Relaxed structures: FeSi

The amount of Ag in FeSi was varied, by putting it in place of one Fe atom in cells of 54, 32 and 16 atoms. In each cell the atoms and the lattice relaxed.

FeSi (Pm-3m), relaxed in optPBE-vdW (VASP):
{"group": "Pm-3m", "cell": {"a": 2.774}, "sites": [["Fe", "1a", 0, 0, 0], ["Si", "1b", 0.5, 0.5, 0.5]]}

Ag substituting for Fe in FeSi (Pm-3m), 3.7% Ag, relaxed in r2SCAN (our DFT code):
{"group": "Pm-3m", "cell": {"a": 8.234}, "sites": [["Ag", "1a", 0, 0, 0], ["Fe", "6e", 0, 0, 0.3353], ["Fe", "8g", 0.3348, 0.3348, 0.3348], ["Fe", "12i", 0, 0.3343, 0.3343], ["Si", "1b", 0.5, 0.5, 0.5], ["Si", "6f", 0.1668, 0.5, 0.5], ["Si", "8g", 0.1743, 0.1743, 0.1743], ["Si", "12j", 0.1654, 0.1654, 0.5]]}

Ag substituting for Fe in FeSi (Pm-3m), 3.7% Ag, relaxed in PBEsol (our DFT code):
{"group": "Pm-3m", "cell": {"a": 8.245}, "sites": [["Ag", "1a", 0, 0, 0], ["Fe", "6e", 0, 0, 0.3342], ["Fe", "8g", 0.335, 0.335, 0.335], ["Fe", "12i", 0, 0.3342, 0.3342], ["Si", "1b", 0.5, 0.5, 0.5], ["Si", "6f", 0.1669, 0.5, 0.5], ["Si", "8g", 0.1748, 0.1748, 0.1748], ["Si", "12j", 0.1657, 0.1657, 0.5]]}

Ag substituting for Fe in FeSi (Pm-3m), 3.7% Ag, relaxed in optPBE-vdW (VASP):
{"group": "Pm-3m", "cell": {"a": 8.377}, "sites": [["Ag", "1a", 0, 0, 0], ["Fe", "6e", 0, 0, 0.3342], ["Fe", "8g", 0.3351, 0.3351, 0.3351], ["Fe", "12i", 0, 0.3342, 0.3342], ["Si", "1b", 0.5, 0.5, 0.5], ["Si", "6f", 0.167, 0.5, 0.5], ["Si", "8g", 0.1753, 0.1753, 0.1753], ["Si", "12j", 0.1655, 0.1655, 0.5]]}

Ag substituting for Fe in FeSi (Pm-3m), 3.7% Ag, relaxed in r2SCAN+rVV10 (our DFT code):
{"group": "Pm-3m", "cell": {"a": 8.22}, "sites": [["Ag", "1a", 0, 0, 0], ["Fe", "6e", 0, 0, 0.3351], ["Fe", "8g", 0.3348, 0.3348, 0.3348], ["Fe", "12i", 0, 0.3343, 0.3343], ["Si", "1b", 0.5, 0.5, 0.5], ["Si", "6f", 0.1669, 0.5, 0.5], ["Si", "8g", 0.1743, 0.1743, 0.1743], ["Si", "12j", 0.1655, 0.1655, 0.5]]}

Ag substituting for Fe in FeSi (Pm-3m), 3.7% Ag, relaxed in HSE06 (our DFT code):
{"group": "Pm-3m", "cell": {"a": 8.185}, "sites": [["Ag", "1a", 0, 0, 0], ["Fe", "6e", 0, 0, 0.3362], ["Fe", "8g", 0.3345, 0.3345, 0.3345], ["Fe", "12i", 0, 0.3343, 0.3343], ["Si", "1b", 0.5, 0.5, 0.5], ["Si", "6f", 0.1669, 0.5, 0.5], ["Si", "8g", 0.1742, 0.1742, 0.1742], ["Si", "12j", 0.1651, 0.1651, 0.5]]}

Ag substituting for Fe in FeSi (Pm-3m), 3.7% Ag, relaxed in HISS (our DFT code):
{"group": "Pm-3m", "cell": {"a": 8.12}, "sites": [["Ag", "1a", 0, 0, 0], ["Fe", "6e", 0, 0, 0.3371], ["Fe", "8g", 0.3343, 0.3343, 0.3343], ["Fe", "12i", 0, 0.3344, 0.3344], ["Si", "1b", 0.5, 0.5, 0.5], ["Si", "6f", 0.1669, 0.5, 0.5], ["Si", "8g", 0.1738, 0.1738, 0.1738], ["Si", "12j", 0.165, 0.165, 0.5]]}

Ag substituting for Fe in FeSi (Pm-3m), 6.25% Ag, relaxed in r2SCAN (our DFT code):
{"group": "Fm-3m", "cell": {"a": 11.028}, "sites": [["Ag", "4a", 0, 0, 0], ["Fe", "4b", 0, 0, 0.5], ["Fe", "8c", 0.25, 0.25, 0.25], ["Fe", "24d", 0, 0.25, 0.25], ["Fe", "24e", 0, 0, 0.2526], ["Si", "32f", 0.1231, 0.1231, 0.3769], ["Si", "32f", 0.1302, 0.1302, 0.1302]]}

Ag substituting for Fe in FeSi (Pm-3m), 6.25% Ag, relaxed in PBEsol (our DFT code):
{"group": "Fm-3m", "cell": {"a": 11.04}, "sites": [["Ag", "4a", 0, 0, 0], ["Fe", "4b", 0, 0, 0.5], ["Fe", "8c", 0.25, 0.25, 0.25], ["Fe", "24d", 0, 0.25, 0.25], ["Fe", "24e", 0, 0, 0.252], ["Si", "32f", 0.1232, 0.1232, 0.3768], ["Si", "32f", 0.1304, 0.1304, 0.1304]]}

Ag substituting for Fe in FeSi (Pm-3m), 6.25% Ag, relaxed in optPBE-vdW (VASP):
{"group": "Fm-3m", "cell": {"a": 11.221}, "sites": [["Ag", "4a", 0, 0, 0], ["Fe", "4b", 0, 0, 0.5], ["Fe", "8c", 0.25, 0.25, 0.25], ["Fe", "24d", 0, 0.25, 0.25], ["Fe", "24e", 0, 0, 0.2521], ["Si", "32f", 0.123, 0.123, 0.377], ["Si", "32f", 0.1308, 0.1308, 0.1308]]}

Ag substituting for Fe in FeSi (Pm-3m), 6.25% Ag, relaxed in r2SCAN+rVV10 (our DFT code):
{"group": "Fm-3m", "cell": {"a": 11.008}, "sites": [["Ag", "4a", 0, 0, 0], ["Fe", "4b", 0, 0, 0.5], ["Fe", "8c", 0.25, 0.25, 0.25], ["Fe", "24d", 0, 0.25, 0.25], ["Fe", "24e", 0, 0, 0.2525], ["Si", "32f", 0.1232, 0.1232, 0.3768], ["Si", "32f", 0.1302, 0.1302, 0.1302]]}

Ag substituting for Fe in FeSi (Pm-3m), 6.25% Ag, relaxed in HSE06 (our DFT code):
{"group": "Fm-3m", "cell": {"a": 10.965}, "sites": [["Ag", "4a", 0, 0, 0], ["Fe", "4b", 0, 0, 0.5], ["Fe", "8c", 0.25, 0.25, 0.25], ["Fe", "24d", 0, 0.25, 0.25], ["Fe", "24e", 0, 0, 0.254], ["Si", "32f", 0.1228, 0.1228, 0.3772], ["Si", "32f", 0.13, 0.13, 0.13]]}

Ag substituting for Fe in FeSi (Pm-3m), 6.25% Ag, relaxed in HISS (our DFT code):
{"group": "Fm-3m", "cell": {"a": 10.88}, "sites": [["Ag", "4a", 0, 0, 0], ["Fe", "4b", 0, 0, 0.5], ["Fe", "8c", 0.25, 0.25, 0.25], ["Fe", "24d", 0, 0.25, 0.25], ["Fe", "24e", 0, 0, 0.2542], ["Si", "32f", 0.1227, 0.1227, 0.3773], ["Si", "32f", 0.13, 0.13, 0.13]]}

Ag substituting for Fe in FeSi (Pm-3m), 12.5% Ag, spin-polarized, relaxed in r2SCAN (our DFT code):
{"group": "Pm-3m", "cell": {"a": 5.586}, "sites": [["Ag", "1a", 0, 0, 0], ["Fe", "1b", 0.5, 0.5, 0.5], ["Fe", "3c", 0, 0.5, 0.5], ["Fe", "3d", 0, 0, 0.5], ["Si", "8g", 0.2616, 0.2616, 0.2616]]}

Ag substituting for Fe in FeSi (Pm-3m), 12.5% Ag, spin-polarized, relaxed in PBEsol (our DFT code):
{"group": "Pm-3m", "cell": {"a": 5.582}, "sites": [["Ag", "1a", 0, 0, 0], ["Fe", "1b", 0.5, 0.5, 0.5], ["Fe", "3c", 0, 0.5, 0.5], ["Fe", "3d", 0, 0, 0.5], ["Si", "8g", 0.2598, 0.2598, 0.2598]]}

Ag substituting for Fe in FeSi (Pm-3m), 12.5% Ag, spin-polarized, relaxed in optPBE-vdW (VASP) (doubtful):
{"group": "Pm-3m", "cell": {"a": 5.68}, "sites": [["Ag", "1a", 0, 0, 0], ["Fe", "1b", 0.5, 0.5, 0.5], ["Fe", "3c", 0, 0.5, 0.5], ["Fe", "3d", 0, 0, 0.5], ["Si", "8g", 0.261, 0.261, 0.261]]}

Ag substituting for Fe in FeSi (Pm-3m), 12.5% Ag, spin-polarized, relaxed in r2SCAN+rVV10 (our DFT code):
{"group": "Pm-3m", "cell": {"a": 5.575}, "sites": [["Ag", "1a", 0, 0, 0], ["Fe", "1b", 0.5, 0.5, 0.5], ["Fe", "3c", 0, 0.5, 0.5], ["Fe", "3d", 0, 0, 0.5], ["Si", "8g", 0.2614, 0.2614, 0.2614]]}

Ag substituting for Fe in FeSi (Pm-3m), 12.5% Ag, spin-polarized, relaxed in HISS (our DFT code) (doubtful):
{"group": "Pm-3m", "cell": {"a": 5.709}, "sites": [["Ag", "1a", 0, 0, 0], ["Fe", "1b", 0.5, 0.5, 0.5], ["Fe", "3c", 0, 0.5, 0.5], ["Fe", "3d", 0, 0, 0.5], ["Si", "8g", 0.2677, 0.2677, 0.2677]]}
